Relaxed structures: Fm-3m NbN(100) on Pm-3m ScRh3(100)

8 cells of NbN(100) on 5 of ScRh3(100), with [010] along [012]; the film is strained by −1.2% and −1.2% in the plane and +0.7% along its normal. The learned potential PET-MAD placed the film on the substrate, for up to three pairs of terminations. DFT then relaxed up to 6 Å on each side of the interface, with the rest of the substrate held and the rest of the film rigid, and the same atoms of each slab alone.

The interface (48 N, 48 Nb, 45 Rh and 15 Sc atoms), relaxed in r2SCAN+rVV10:
156
Lattice="3.8909 7.7817 0 -7.7817 3.8909 0 0 0 38.4" pbc="T T F"
Sc -7.779 3.891 7.544
Sc -3.888 3.891 7.544
Sc 0.003 3.891 7.544
Sc -3.888 7.782 7.544
Sc 0.003 7.782 7.544
Rh -1.944 1.946 7.57
Rh -5.835 5.836 7.57
Rh -1.944 5.836 7.57
Rh 1.947 5.836 7.57
Rh -1.944 9.727 7.57
Rh -3.891 1.946 9.454
Rh 0 1.946 9.454
Rh -5.836 3.89 9.453
Rh -1.945 3.89 9.453
Rh 1.946 3.891 9.453
Rh -3.891 5.837 9.454
Rh 0 5.837 9.454
Rh -1.945 7.781 9.453
Rh 1.946 7.781 9.453
Rh -3.891 9.728 9.454
Sc -0.002 0.003 11.398
Rh -1.946 1.947 11.381
Sc -3.893 3.894 11.398
Sc -0.002 3.894 11.398
Rh -5.837 5.838 11.381
Rh -1.946 5.838 11.381
Rh 1.945 5.838 11.381
Sc -3.893 7.784 11.398
Sc -0.002 7.784 11.398
Rh -1.946 9.729 11.381
Rh -0.001 1.947 13.293
Rh -5.853 3.875 13.312
Rh -1.93 3.91 13.313
Rh 1.94 3.896 13.326
Rh 0.003 5.842 13.326
Rh -3.908 5.854 13.312
Rh -1.946 7.784 13.293
Rh 1.949 7.779 13.327
Rh -3.896 9.724 13.327
Rh 0.016 9.713 13.311
Sc -3.893 3.889 15.147
Sc -0.01 0.062 15.217
Sc 0.01 3.831 15.217
Sc -3.83 7.791 15.217
Sc -0.061 7.772 15.217
Rh -1.885 1.944 15.289
Rh -5.894 5.84 15.291
Rh 1.946 5.835 15.276
Rh -1.942 5.895 15.291
Rh -1.947 9.67 15.291
Rh -3.803 2.001 17.134
Rh -5.784 3.804 17.14
Rh -2 3.981 17.132
Rh -3.98 5.784 17.138
Rh 0.015 5.735 17.168
Rh -5.74 7.794 17.163
Rh 1.843 7.768 17.166
Rh -3.9 9.822 17.16
Rh -0.012 1.947 17.513
Rh -1.942 7.778 17.515
Nb -2.004 2.856 19.324
Nb 0.903 3.971 19.314
Nb -5.788 4.959 19.322
Nb -2.846 5.8 19.329
Nb 0.058 6.89 19.319
Nb 2.976 7.736 19.32
Nb -3.958 8.709 19.317
Nb -1.058 9.796 19.318
N 0 1.964 19.663
N -1.953 7.802 19.664
N -3.886 3.9 19.81
N -0.997 4.865 19.782
N 1.954 5.844 19.829
N -4.864 6.821 19.788
N 0.941 8.789 19.783
N -2.92 10.731 19.788
N 0.011 6.811 21.643
N -1.922 2.916 21.723
N 0.941 3.914 21.678
N -5.816 4.865 21.699
N -2.943 5.873 21.71
N 2.889 7.82 21.663
N -3.871 8.758 21.705
N -1.002 9.755 21.719
Nb -3.861 3.897 21.941
Nb -1.009 4.901 21.947
Nb 1.962 5.845 21.942
Nb 0.929 8.773 21.947
Nb -2.967 10.739 21.948
Nb 0.04 1.937 21.951
Nb -4.909 6.842 21.95
Nb -1.902 7.778 21.953
Nb 1.055 3.855 23.939
Nb -0.064 6.878 23.905
Nb 2.992 7.738 23.924
Nb -2.044 2.999 23.974
Nb -5.925 4.935 23.957
Nb -2.842 5.772 23.968
Nb -3.982 8.819 23.973
Nb -0.891 9.683 23.976
N -0.115 2 24.129
N -2.045 7.814 24.131
N -4.016 3.937 24.164
N -0.864 4.851 24.158
N 1.845 5.888 24.174
N -4.765 6.784 24.158
N 1.077 8.736 24.16
N -2.827 10.677 24.156
Nb -0.004 1.959 26.256
N -1.949 2.932 26.256
Nb -3.895 3.905 26.256
N 0.969 3.905 26.256
N -5.84 4.878 26.256
Nb -0.977 4.878 26.256
N -2.922 5.85 26.256
Nb 1.942 5.85 26.256
Nb -4.867 6.823 26.256
N -0.004 6.823 26.256
Nb -1.949 7.796 26.256
N 2.914 7.796 26.256
N -3.895 8.768 26.256
Nb 0.969 8.768 26.256
N -0.977 9.741 26.256
Nb -2.922 10.714 26.256
N -0.005 1.956 28.427
N -3.896 3.902 28.427
N -0.977 4.874 28.427
N 1.941 5.847 28.427
N -4.868 6.82 28.427
N -1.95 7.793 28.427
N 0.968 8.765 28.427
N -2.923 10.711 28.427
Nb -1.949 2.929 28.633
Nb 0.969 3.902 28.633
Nb -5.84 4.875 28.633
Nb -2.922 5.848 28.633
Nb -0.004 6.82 28.633
Nb 2.914 7.793 28.633
Nb -3.895 8.766 28.633
Nb -0.976 9.738 28.633
Nb 0.007 1.954 30.559
Nb -3.883 3.899 30.559
Nb -0.965 4.872 30.559
Nb 1.953 5.845 30.559
Nb -4.856 6.817 30.559
Nb -1.938 7.79 30.559
Nb 0.98 8.763 30.559
Nb -2.911 10.708 30.559
N -1.937 2.927 30.844
N 0.981 3.9 30.844
N -5.828 4.873 30.844
N -2.909 5.845 30.844
N 0.009 6.818 30.844
N 2.927 7.791 30.844
N -3.882 8.764 30.844
N -0.964 9.736 30.844

The strained slab of Fm-3m NbN(100) alone (48 N and 48 Nb atoms), relaxed in r2SCAN+rVV10:
96
Lattice="3.8909 7.7817 0 -7.7817 3.8909 0 0 0 25.6" pbc="T T F"
N -0.005 1.997 7.055
N -3.896 3.942 7.055
N -0.986 4.897 7.056
N 1.94 5.888 7.055
N -4.877 6.842 7.056
N -1.95 7.833 7.055
N 0.959 8.788 7.056
N -2.932 10.733 7.056
Nb -1.968 2.939 7.426
Nb 0.974 3.956 7.427
Nb -5.859 4.885 7.426
Nb -2.917 5.902 7.427
Nb -0.022 6.83 7.426
Nb 2.92 7.847 7.427
Nb -3.913 8.776 7.426
Nb -0.971 9.793 7.427
Nb -0.047 1.903 9.375
Nb -3.938 3.848 9.375
Nb -0.943 4.988 9.376
Nb 1.898 5.794 9.375
Nb -4.834 6.933 9.376
Nb -1.993 7.739 9.375
Nb 1.002 8.878 9.375
Nb -2.888 10.824 9.375
N -1.911 3.04 9.527
N 0.92 3.851 9.526
N -5.801 4.985 9.527
N -2.97 5.796 9.526
N 0.035 6.931 9.527
N 2.866 7.742 9.526
N -3.856 8.876 9.527
N -1.025 9.687 9.526
N -0.054 1.891 11.627
N -3.945 3.837 11.627
N -0.922 4.996 11.626
N 1.893 5.782 11.627
N -4.813 6.941 11.626
N -1.998 7.727 11.627
N 1.023 8.887 11.626
N -2.868 10.832 11.626
Nb -1.9 3.063 11.768
Nb 0.925 3.824 11.765
Nb -5.791 5.008 11.768
Nb -2.966 5.769 11.765
Nb 0.047 6.954 11.768
Nb 2.869 7.715 11.765
Nb -3.844 8.899 11.768
Nb -1.022 9.66 11.765
Nb 0.004 1.975 13.899
N -1.941 2.948 13.899
Nb -3.887 3.921 13.899
N 0.977 3.921 13.899
N -5.832 4.894 13.899
Nb -0.969 4.894 13.899
N -2.914 5.866 13.899
Nb 1.95 5.866 13.899
Nb -4.859 6.839 13.899
N 0.004 6.839 13.899
Nb -1.941 7.812 13.899
N 2.922 7.812 13.899
N -3.887 8.784 13.899
Nb 0.977 8.784 13.899
N -0.969 9.757 13.899
Nb -2.914 10.73 13.899
N 0.003 1.972 16.07
N -3.888 3.917 16.07
N -0.969 4.89 16.07
N 1.949 5.863 16.07
N -4.86 6.836 16.07
N -1.942 7.808 16.07
N 0.976 8.781 16.07
N -2.915 10.726 16.07
Nb -1.941 2.945 16.275
Nb 0.977 3.918 16.275
Nb -5.832 4.891 16.275
Nb -2.914 5.863 16.275
Nb 0.004 6.836 16.275
Nb 2.922 7.809 16.275
Nb -3.887 8.781 16.275
Nb -0.968 9.754 16.275
Nb 0.016 1.97 18.202
Nb -3.875 3.915 18.202
Nb -0.957 4.888 18.202
Nb 1.961 5.861 18.202
Nb -4.848 6.833 18.202
Nb -1.93 7.806 18.202
Nb 0.988 8.779 18.202
Nb -2.903 10.724 18.202
N -1.929 2.943 18.487
N 0.989 3.916 18.487
N -5.82 4.889 18.487
N -2.901 5.861 18.487
N 0.017 6.834 18.487
N 2.935 7.807 18.487
N -3.874 8.779 18.487
N -0.956 9.752 18.487

The interface (48 N, 48 Nb, 45 Rh and 15 Sc atoms), relaxed in r2SCAN+rVV10:
156
Lattice="3.8909 7.7817 0 -7.7817 3.8909 0 0 0 38.4" pbc="T T F"
Rh -3.889 1.945 7.582
Rh 0.002 1.945 7.582
Rh -5.834 3.884 7.583
Rh -1.943 3.884 7.583
Rh -3.889 5.836 7.582
Rh 0.002 5.836 7.582
Rh -5.834 7.775 7.583
Rh -1.943 7.775 7.583
Rh 1.948 7.775 7.583
Rh -3.889 9.727 7.582
Rh -1.945 1.944 9.409
Sc -7.779 3.893 9.434
Sc -3.889 3.893 9.434
Sc 0.002 3.893 9.434
Rh -5.835 5.835 9.409
Rh -1.944 5.835 9.409
Rh 1.946 5.835 9.409
Sc -3.889 7.784 9.434
Sc 0.002 7.784 9.434
Rh -1.945 9.726 9.409
Rh -3.889 1.944 11.355
Rh 0.001 1.944 11.355
Rh -5.836 3.887 11.355
Rh -1.945 3.887 11.355
Rh -3.889 5.835 11.355
Rh 0.001 5.835 11.355
Rh -5.836 7.778 11.355
Rh -1.945 7.778 11.355
Rh 1.946 7.778 11.355
Rh -3.889 9.726 11.355
Rh -1.944 1.951 13.258
Sc -3.887 3.892 13.312
Sc 0.01 3.905 13.297
Rh -5.835 5.83 13.263
Rh -1.947 5.815 13.315
Rh 1.963 5.832 13.266
Sc -3.873 7.764 13.3
Sc -0.022 7.781 13.278
Sc 3.88 7.778 13.314
Rh -1.961 9.738 13.279
Rh 0.046 1.982 15.227
Rh -5.867 3.921 15.245
Rh 0.069 5.86 15.21
Rh -5.777 7.73 15.236
Rh 1.894 7.824 15.207
Rh -0.039 9.721 15.236
Rh -1.931 3.768 15.267
Rh -3.977 5.798 15.288
Rh -1.957 7.827 15.268
Rh -3.861 9.691 15.266
Rh -1.892 5.751 16.867
Sc 3.717 7.861 16.996
Sc -3.957 3.76 17.082
Sc 0.194 3.983 17.082
Rh 2.003 5.862 17.096
Sc -0.07 7.854 17.147
Sc -3.822 7.642 17.176
Rh -1.9 2.028 17.284
Rh -2.09 9.824 17.291
Rh -5.956 5.788 17.62
Nb -1.396 5.733 19.136
N -5.039 2.894 19.172
N -1.197 0.787 19.382
N -0.291 7.638 19.363
N 0.45 4.757 19.474
Nb 1.693 6.697 19.462
Nb -3.258 1.885 19.685
Nb -0.423 2.723 19.664
Nb -6.896 3.691 19.678
N -6.196 5.776 19.674
N -3.248 6.829 19.718
Nb -5.355 7.842 19.712
Nb -2.174 8.676 19.724
N -2.291 3.904 19.809
Nb -4.186 4.906 19.805
N -4.157 9.664 19.861
Nb -0.307 7.783 21.637
Nb -1.324 0.924 21.683
Nb -5.178 2.864 21.691
Nb 0.679 4.785 21.663
N -7.134 3.926 21.841
N -1.215 5.833 21.751
N 1.605 6.751 21.788
N -3.217 1.984 21.887
N -0.399 2.924 21.869
N -4.294 4.844 21.889
Nb -3.155 6.738 21.916
N -5.084 7.766 21.893
N -2.277 8.724 21.937
Nb -2.274 4.005 21.955
Nb -6.22 5.902 21.973
Nb -4.207 9.779 21.98
N -5.188 2.979 23.92
N -1.295 1.023 23.972
Nb -4.069 4.834 24.045
N 0.624 4.94 23.975
Nb -1.376 5.785 24.039
N -0.273 7.709 23.964
Nb -3.302 1.911 24.113
Nb -0.136 2.898 24.093
Nb -7.229 3.739 24.057
N -2.152 3.752 24.138
N -6.089 5.595 24.106
Nb 1.748 6.796 24.108
N -3.278 6.886 24.101
Nb -5.346 7.648 24.055
Nb -2.173 8.801 24.145
N -4.213 9.502 24.151
Nb -1.288 0.936 26.26
N -3.233 1.908 26.26
Nb -5.179 2.881 26.26
N -0.315 2.881 26.26
N -7.124 3.854 26.26
Nb -2.26 3.854 26.26
N -4.206 4.826 26.26
Nb 0.658 4.826 26.26
Nb -6.151 5.799 26.26
N -1.288 5.799 26.26
Nb -3.233 6.772 26.26
N 1.63 6.772 26.26
N -5.179 7.745 26.26
Nb -0.315 7.745 26.26
N -2.26 8.717 26.26
Nb -4.206 9.69 26.26
N -1.289 0.932 28.431
N -5.18 2.878 28.431
N -2.261 3.85 28.431
N 0.657 4.823 28.431
N -6.152 5.796 28.431
N -3.234 6.769 28.431
N -0.316 7.741 28.431
N -4.207 9.687 28.431
Nb -3.233 1.905 28.637
Nb -0.315 2.878 28.637
Nb -7.124 3.851 28.637
Nb -4.206 4.824 28.637
Nb -1.288 5.796 28.637
Nb 1.631 6.769 28.637
Nb -5.178 7.742 28.637
Nb -2.26 8.714 28.637
Nb -1.276 0.93 30.563
Nb -5.167 2.875 30.563
Nb -2.249 3.848 30.563
Nb 0.669 4.821 30.563
Nb -6.14 5.793 30.563
Nb -3.222 6.766 30.563
Nb -0.304 7.739 30.563
Nb -4.195 9.684 30.563
N -3.221 1.903 30.848
N -0.303 2.876 30.848
N -7.112 3.849 30.848
N -4.193 4.821 30.848
N -1.275 5.794 30.848
N 1.643 6.767 30.848
N -5.166 7.74 30.848
N -2.248 8.712 30.848
